Relaxed structures from a DFT study of these cases:
- the reaction Zr* + TMEDA(g) → Zr(TMEDA)* (TMEDA = tetramethylethylenediamine) at a top Zr atom (originally bonded to 6 F) on β-ZrF4(100)
- the reaction Zr(TMEDA)* + 4 F* → Zr vacancy + ZrF4(TMEDA)(g) (TMEDA = tetramethylethylenediamine) at a top Zr atom (originally bonded to 6 F) on β-ZrF4(100)
- the reaction Zr* + 4 F* → Zr vacancy + ZrF4(g) at a top Zr atom (originally bonded to 6 F) on β-ZrF4(100)
- the reaction Zr* + 4 F* + TMEDA(g) → Zr vacancy + ZrF4(TMEDA)(g) (TMEDA = tetramethylethylenediamine) at a top Zr atom (originally bonded to 6 F) on β-ZrF4(100)
- the etch reaction ZrF4(s) + TMEDA(g) → ZrF4(TMEDA)(g) (TMEDA = tetramethylethylenediamine) of bulk ZrF4 (C2/c)
- a top Zr atom (originally bonded to 6 F) carrying 1 TMEDA (TMEDA = tetramethylethylenediamine) on β-ZrF4(100)

They can include metastable forms and reference structures, such as a clean host or a free molecule. Learned potentials proposed many of the starting structures, and made any amorphous part.

A slab (C6F128H16N2Zr32), relaxed in r2SCAN+rVV10 with the first 54 atoms held:
184
Lattice="12.5928 0 0 3.1541 12.1914 0 0 0 32.5" pbc="T T F"
F 8.293 0.229 6.013
F 3.203 1.425 6
F 3.574 6.325 6.014
F 11.076 7.521 6
F 10.513 4.226 6.604
F 6.764 6.041 6.618
F 5.794 10.322 6.604
F 14.638 12.137 6.618
F 1.495 4.386 6.896
F 9.369 10.482 6.896
F 5.878 0.895 7.079
F 13.751 6.991 7.079
F 4.005 3.724 7.285
F 11.879 9.819 7.285
Zr 4.113 1.719 7.613
Zr 2.83 5.574 7.57
Zr 11.987 7.815 7.613
Zr 10.704 11.67 7.57
F 10.845 2.102 8.087
F 6.126 8.197 8.088
F 8.74 5.354 8.188
F 4.021 11.45 8.188
F 11.486 5.972 8.32
F 6.767 12.068 8.32
F 4.787 5.819 8.4
F 12.66 11.915 8.4
Zr 11.532 0.152 8.48
Zr 10.416 4.125 8.471
Zr 6.812 6.248 8.48
Zr 5.697 10.221 8.471
F 7.436 0.999 9.049
F 2.662 2.151 9
F 2.717 7.094 9.049
F 10.536 8.247 9.001
F 0.376 1.393 9.327
F 5.309 2.244 9.284
F 8.855 3.015 9.265
F 12.305 3.808 9.312
F 6.688 4.335 9.289
F 8.249 7.488 9.327
F 13.182 8.34 9.285
F 4.135 9.111 9.265
F 7.586 9.904 9.312
F 14.561 10.431 9.289
F 2.225 4.56 9.396
F 10.1 10.656 9.396
F 10.72 0.757 10.428
Zr 7.088 2.545 10.386
Zr 1.327 2.974 10.4
F 10.132 5.055 10.414
F 6.001 6.853 10.428
Zr 2.369 8.641 10.386
Zr 9.201 9.069 10.4
F 5.413 11.15 10.414
F 6.196 0.952 11.432
F 9.713 7.289 11.444
F 1.829 1.193 11.457
F 8.637 1.644 11.489
F 3.096 3.335 11.492
F 8.028 4.059 11.455
F 14.099 7.049 11.451
F 3.925 7.742 11.487
F 10.953 9.444 11.51
F 13.491 9.583 11.54
F 3.309 10.152 11.46
F 8.668 10.746 11.531
F 12.279 2.46 11.564
F 5.623 3.465 11.566
F 13.394 4.636 11.552
F 7.569 8.554 11.567
Zr 9.384 5.395 12.335
Zr 4.662 11.482 12.347
F 12.211 0.096 12.368
Zr 10.61 1.466 12.365
F 10.288 3.488 12.387
F 7.498 6.199 12.364
Zr 5.885 7.559 12.372
F 5.578 9.581 12.377
F 12.96 11.785 12.74
F 5.092 5.681 12.752
F 11.388 5.678 12.773
F 6.667 11.776 12.792
F 2.694 5.184 13.117
F 12.484 7.883 13.116
Zr 8.686 12.082 13.146
F 4.597 1.786 13.182
Zr 4.286 3.815 13.175
Zr 13.4 5.989 13.171
Zr 12.189 9.914 13.173
F 10.561 11.265 13.155
F 6.918 1.289 13.91
F 1.492 0.641 13.984
F 9.307 1.795 13.975
F 2.639 2.848 14.049
F 8.601 4.35 14.004
F 9.395 6.764 13.961
F 2.172 7.334 14.023
F 4.568 7.885 13.977
F 14.104 9.729 14.049
F 8.379 10.112 14.003
F 3.917 10.418 14.013
F 11.814 1.858 14.086
F 6.207 3.677 14.073
F 13.093 4.073 14.082
F 7.085 7.956 14.085
F 10.59 8.928 14.096
F 4.929 0.153 15.1
Zr 7.807 2.733 15.089
F 4.14 4.618 15.116
F 12.68 6.336 15.097
Zr 8.864 8.41 15.126
F 12.08 10.739 15.103
Zr 0.965 2.284 15.165
Zr 3.102 8.837 15.15
F 9.583 3.232 16.064
F 4.903 9.235 16.126
F 8.215 0.973 16.18
F 2.664 1.451 16.19
F 6.04 2.206 16.158
F 8.076 6.75 16.2
F 3.511 7.044 16.236
F 13.942 8.332 16.243
F 9.763 10.054 16.22
F 1.88 3.848 16.314
F 10.443 7.58 16.292
F 0.267 0.706 16.356
F 12.132 3.084 16.433
F 2.703 10.402 16.432
F 7.355 4.212 16.519
F 7.482 9.131 16.475
Zr 4.515 1.113 17.036
Zr 12.367 7.244 17.049
Zr 11.248 11.255 17.029
Zr 3.327 5.128 17.053
F 6.786 11.437 17.114
F 11.465 5.376 17.163
F 5.378 5.692 17.235
F 13.264 11.856 17.207
F 11.962 9.314 17.324
F 4.13 3.201 17.356
F 14.07 6.054 17.4
F 6.242 0.009 17.466
Zr 10.662 3.545 17.887
Zr 7.306 5.737 17.885
Zr 6.019 9.612 17.918
F 4.539 11.18 18.123
Zr 15.172 11.796 18.051
F 9.234 5.207 18.198
F 11.477 1.587 18.326
F 6.973 7.65 18.431
F 9.085 2.659 18.541
F 4.564 8.621 18.674
F 4.207 1.109 18.902
F 3.411 5.181 18.93
F 12.199 7.238 18.921
F 11.321 11.284 18.916
F 14.449 10.301 18.974
F 11.515 3.994 19.529
F 6.85 4.952 19.536
F 6.927 10.151 19.495
H 1.604 1.374 19.759
H 9.849 0.467 19.916
N 0.066 0.045 20.337
H 12.693 2.175 20.279
H 5.136 11.332 20.403
C 0.772 1.344 20.466
H 3.769 10.199 20.571
H 7.674 1.537 20.701
H 10.621 1.873 20.663
C 4.15 11.185 20.83
C 10.296 0.849 20.854
H 8.699 2.832 21.35
H 14.338 11.132 21.296
C 14.631 12.181 21.256
H 11.402 11.329 21.39
H 1.184 1.437 21.475
C 8.262 1.859 21.577
N 9.314 0.913 21.922
H 4.232 11.268 21.917
H 11.815 0.291 22.255
C 11.89 11.807 22.253
H 7.586 1.97 22.425
H 12.65 11.132 22.644
H 11.145 11.949 23.036

A slab (C6F128H16N2Zr32), relaxed in r2SCAN+rVV10 with the first 54 atoms held:
184
Lattice="12.5928 0 0 3.1541 12.1914 0 0 0 32.5" pbc="T T F"
F 8.293 0.229 6.013
F 3.203 1.425 6
F 3.574 6.325 6.014
F 11.076 7.521 6
F 10.513 4.226 6.604
F 6.764 6.041 6.618
F 5.794 10.322 6.604
F 14.638 12.137 6.618
F 1.495 4.386 6.896
F 9.369 10.482 6.896
F 5.878 0.895 7.079
F 13.751 6.991 7.079
F 4.005 3.724 7.285
F 11.879 9.819 7.285
Zr 4.113 1.719 7.613
Zr 2.83 5.574 7.57
Zr 11.987 7.815 7.613
Zr 10.704 11.67 7.57
F 10.845 2.102 8.087
F 6.126 8.197 8.088
F 8.74 5.354 8.188
F 4.021 11.45 8.188
F 11.486 5.972 8.32
F 6.767 12.068 8.32
F 4.787 5.819 8.4
F 12.66 11.915 8.4
Zr 11.532 0.152 8.48
Zr 10.416 4.125 8.471
Zr 6.812 6.248 8.48
Zr 5.697 10.221 8.471
F 7.436 0.999 9.049
F 2.662 2.151 9
F 2.717 7.094 9.049
F 10.536 8.247 9.001
F 0.376 1.393 9.327
F 5.309 2.244 9.284
F 8.855 3.015 9.265
F 12.305 3.808 9.312
F 6.688 4.335 9.289
F 8.249 7.488 9.327
F 13.182 8.34 9.285
F 4.135 9.111 9.265
F 7.586 9.904 9.312
F 14.561 10.431 9.289
F 2.225 4.56 9.396
F 10.1 10.656 9.396
F 10.72 0.757 10.428
Zr 7.088 2.545 10.386
Zr 1.327 2.974 10.4
F 10.132 5.055 10.414
F 6.001 6.853 10.428
Zr 2.369 8.641 10.386
Zr 9.201 9.069 10.4
F 5.413 11.15 10.414
F 6.205 0.956 11.444
F 9.717 7.288 11.44
F 1.828 1.193 11.465
F 8.641 1.645 11.488
F 3.095 3.333 11.495
F 8.028 4.058 11.451
F 14.106 7.047 11.454
F 3.925 7.742 11.484
F 10.95 9.441 11.509
F 13.487 9.584 11.533
F 3.307 10.155 11.459
F 8.663 10.755 11.522
F 12.281 2.46 11.568
F 5.618 3.466 11.563
F 13.401 4.632 11.561
F 7.57 8.555 11.566
Zr 9.385 5.395 12.33
Zr 4.662 11.482 12.35
F 12.211 0.098 12.371
Zr 10.614 1.464 12.364
F 10.289 3.484 12.386
F 7.499 6.201 12.359
Zr 5.877 7.561 12.375
F 5.579 9.585 12.368
F 12.959 11.783 12.732
F 5.095 5.679 12.766
F 11.393 5.669 12.775
F 6.663 11.779 12.804
F 2.699 5.186 13.125
F 12.481 7.879 13.096
F 10.562 11.254 13.149
Zr 8.687 12.075 13.146
F 4.603 1.782 13.187
Zr 4.286 3.811 13.177
Zr 13.406 5.992 13.177
Zr 12.191 9.91 13.166
F 6.927 1.255 13.948
F 1.472 0.635 14.012
F 9.309 1.785 13.967
F 8.593 4.347 13.988
F 9.401 6.763 13.951
F 2.16 7.337 14.048
F 4.557 7.907 13.977
F 14.091 9.725 14.041
F 8.391 10.104 13.987
F 3.918 10.421 14.006
F 11.814 1.85 14.109
F 2.634 2.844 14.056
F 6.215 3.653 14.061
F 13.1 4.076 14.108
F 7.082 7.962 14.072
F 10.611 8.922 14.116
F 4.919 0.145 15.098
Zr 7.826 2.728 15.085
F 4.151 4.611 15.12
F 12.661 6.35 15.095
Zr 8.86 8.397 15.119
F 12.091 10.765 15.104
Zr 0.96 2.278 15.192
Zr 3.092 8.875 15.181
F 9.615 3.267 16.01
F 8.314 0.981 16.22
F 2.694 1.434 16.17
F 6.077 2.222 16.154
F 8.036 6.753 16.16
F 3.519 7.046 16.24
F 4.879 9.237 16.157
F 9.751 10.036 16.199
F 1.89 3.833 16.334
F 10.421 7.548 16.301
F 13.962 8.335 16.274
F 7.46 9.152 16.436
F 15.251 10.498 16.371
F 0.289 0.759 16.506
F 12.131 3.1 16.455
F 7.377 4.234 16.487
Zr 4.553 1.133 17.016
Zr 3.332 5.137 17.047
Zr 12.368 7.24 17.041
Zr 11.229 11.224 17.007
F 11.499 5.368 17.186
F 6.854 11.47 17.207
F 4.139 3.201 17.341
F 5.374 5.69 17.269
F 11.962 9.281 17.261
F 6.284 0.039 17.366
F 14.073 6.05 17.389
F 13.206 11.685 17.522
Zr 10.605 3.574 17.862
Zr 7.32 5.739 17.879
Zr 6.042 9.597 17.93
F 4.58 11.119 18.064
F 9.268 5.316 18.166
Zr 15.199 11.812 18.2
F 11.258 1.616 18.306
H 1.979 1.64 18.379
F 7.08 7.651 18.418
F 8.918 2.834 18.454
F 4.684 8.514 18.717
F 4.46 1.166 18.911
F 3.367 5.12 18.932
F 12.235 7.268 18.922
F 15.006 10.063 18.91
F 10.984 10.988 18.877
H 0.755 2.737 19.06
C 1.481 1.962 19.288
F 6.879 4.971 19.544
F 6.979 10.092 19.51
H 8.943 0.542 19.628
F 11.4 3.989 19.555
H 5.861 12.071 19.826
N 0.801 0.797 19.903
H 2.231 2.371 19.97
H 12.622 10.281 20.11
H 9.98 1.742 20.387
C 9.607 0.728 20.461
N 13.876 11.947 20.466
C 5.007 12.113 20.489
H 11.936 2.12 20.63
H 4.636 11.104 20.655
C 13.326 10.629 20.859
C 12.536 1.296 21.006
H 14.129 9.905 20.955
H 2.187 0.347 21.44
H 9.036 0.629 21.391
C 11.673 0.178 21.516
H 0.581 1.694 21.803
H 12.804 10.729 21.818
H 15.435 11.508 21.796
H 11.122 0.492 22.412

A slab (C6F128H16N2Zr32), relaxed in r2SCAN+rVV10 with the first 54 atoms held:
184
Lattice="12.5928 0 0 3.1541 12.1914 0 0 0 32.5" pbc="T T F"
F 8.293 0.229 6.013
F 3.203 1.425 6
F 3.574 6.325 6.014
F 11.076 7.521 6
F 10.513 4.226 6.604
F 6.764 6.041 6.618
F 5.794 10.322 6.604
F 14.638 12.137 6.617
F 1.495 4.386 6.896
F 9.369 10.482 6.896
F 5.878 0.895 7.079
F 13.751 6.991 7.079
F 4.005 3.724 7.285
F 11.879 9.819 7.285
Zr 4.113 1.719 7.613
Zr 2.83 5.574 7.57
Zr 11.987 7.815 7.613
Zr 10.704 11.67 7.57
F 10.845 2.102 8.087
F 6.126 8.197 8.088
F 8.74 5.354 8.188
F 4.021 11.45 8.188
F 11.486 5.972 8.32
F 6.767 12.068 8.32
F 4.787 5.819 8.4
F 12.66 11.915 8.4
Zr 11.532 0.152 8.48
Zr 10.416 4.125 8.471
Zr 6.812 6.248 8.48
Zr 5.697 10.221 8.471
F 7.436 0.999 9.049
F 2.662 2.151 9
F 2.717 7.094 9.049
F 10.536 8.247 9.001
F 0.376 1.393 9.327
F 5.309 2.244 9.284
F 8.855 3.015 9.265
F 12.305 3.808 9.312
F 6.688 4.335 9.289
F 8.249 7.488 9.327
F 13.182 8.34 9.285
F 4.135 9.111 9.265
F 7.586 9.904 9.312
F 14.561 10.431 9.289
F 2.225 4.56 9.396
F 10.1 10.656 9.396
F 10.72 0.757 10.428
Zr 7.088 2.545 10.386
Zr 1.327 2.974 10.4
F 10.132 5.055 10.414
F 6.001 6.853 10.428
Zr 2.369 8.641 10.386
Zr 9.201 9.069 10.4
F 5.413 11.15 10.414
F 6.19 0.956 11.437
F 14.095 7.048 11.447
F 9.713 7.287 11.445
F 1.833 1.197 11.457
F 8.636 1.642 11.49
F 3.101 3.341 11.487
F 8.028 4.056 11.462
F 3.925 7.743 11.487
F 10.956 9.443 11.502
F 13.493 9.584 11.542
F 3.31 10.154 11.451
F 8.667 10.746 11.532
F 12.279 2.462 11.566
F 5.623 3.462 11.569
F 13.398 4.635 11.555
F 7.571 8.552 11.567
Zr 9.385 5.394 12.338
Zr 4.662 11.484 12.342
F 12.212 0.098 12.359
Zr 10.611 1.465 12.368
F 10.288 3.487 12.388
F 7.498 6.196 12.368
Zr 5.887 7.56 12.37
F 5.582 9.583 12.374
F 12.962 11.787 12.745
F 5.093 5.68 12.751
F 11.388 5.677 12.776
F 6.668 11.781 12.792
F 2.696 5.19 13.125
F 12.478 7.882 13.114
F 10.561 11.269 13.143
F 4.596 1.787 13.206
Zr 4.285 3.816 13.174
Zr 13.399 5.989 13.171
Zr 12.185 9.913 13.167
Zr 8.684 12.081 13.153
F 6.915 1.289 13.914
F 1.49 0.634 13.987
F 9.306 1.798 13.981
F 2.617 2.855 14.02
F 8.619 4.349 14.022
F 9.395 6.763 13.962
F 2.17 7.349 14.002
F 4.574 7.882 13.971
F 8.376 10.113 14.002
F 3.899 10.415 13.984
F 11.816 1.844 14.093
F 6.216 3.683 14.071
F 13.084 4.078 14.085
F 7.088 7.957 14.085
F 10.577 8.929 14.078
F 14.091 9.732 14.054
F 4.939 0.134 15.117
Zr 7.801 2.734 15.092
F 4.146 4.596 15.12
F 12.699 6.343 15.103
Zr 8.866 8.413 15.124
Zr 3.106 8.837 15.135
F 12.055 10.729 15.096
Zr 0.972 2.284 15.165
F 9.569 3.188 16.108
F 4.913 9.292 16.076
F 8.182 0.971 16.181
F 2.703 1.481 16.15
F 6.028 2.209 16.165
F 8.081 6.762 16.202
F 3.515 7.036 16.201
F 9.762 10.041 16.225
F 1.886 3.858 16.312
F 10.46 7.581 16.277
F 13.951 8.346 16.251
F 0.334 0.701 16.397
F 12.133 3.086 16.418
F 2.722 10.418 16.394
F 7.364 4.21 16.533
F 7.474 9.156 16.469
Zr 4.512 1.109 17.048
Zr 11.248 11.258 17.027
Zr 3.34 5.134 17.055
Zr 12.378 7.254 17.053
F 6.698 11.461 17.137
F 13.27 11.872 17.092
F 11.476 5.385 17.164
F 5.397 5.706 17.221
F 11.951 9.322 17.345
F 4.128 3.208 17.386
F 14.084 6.065 17.407
F 9.381 12.169 17.48
Zr 10.683 3.556 17.894
Zr 7.316 5.748 17.893
Zr 6.006 9.588 17.903
Zr 15.119 11.764 18.025
F 9.247 5.214 18.203
F 11.442 1.558 18.255
F 4.455 11.077 18.279
F 7.049 7.668 18.441
F 4.591 8.421 18.474
F 9.146 2.697 18.667
F 14.301 10.246 18.83
F 4.229 1.109 18.914
F 3.442 5.232 18.931
F 12.199 7.243 18.924
F 11.427 11.398 18.903
F 11.675 3.927 19.477
F 6.868 10.128 19.503
F 6.84 5.001 19.554
H 0.651 1.833 19.99
H 3.683 9.467 20.15
H 1.69 0.421 20.314
N 12.195 0.039 20.379
H 10.075 0.236 20.41
H 10.966 1.778 20.445
C 0.768 0.931 20.59
C 10.954 0.755 20.798
H 4.907 10.539 20.849
H 3.936 7.406 20.952
C 3.94 10.044 21.034
H 14.469 10.533 21.241
H 5.599 7.91 21.34
C 15.428 11.047 21.298
H 0.827 1.228 21.642
C 4.567 7.833 21.732
H 10.899 0.762 21.89
N 4.036 9.12 22.158
H 15.528 11.453 22.311
H 4.58 7.149 22.582
H 5.898 9.824 22.916
C 4.85 9.667 23.23
H 4.451 10.623 23.57
H 4.843 8.982 24.079
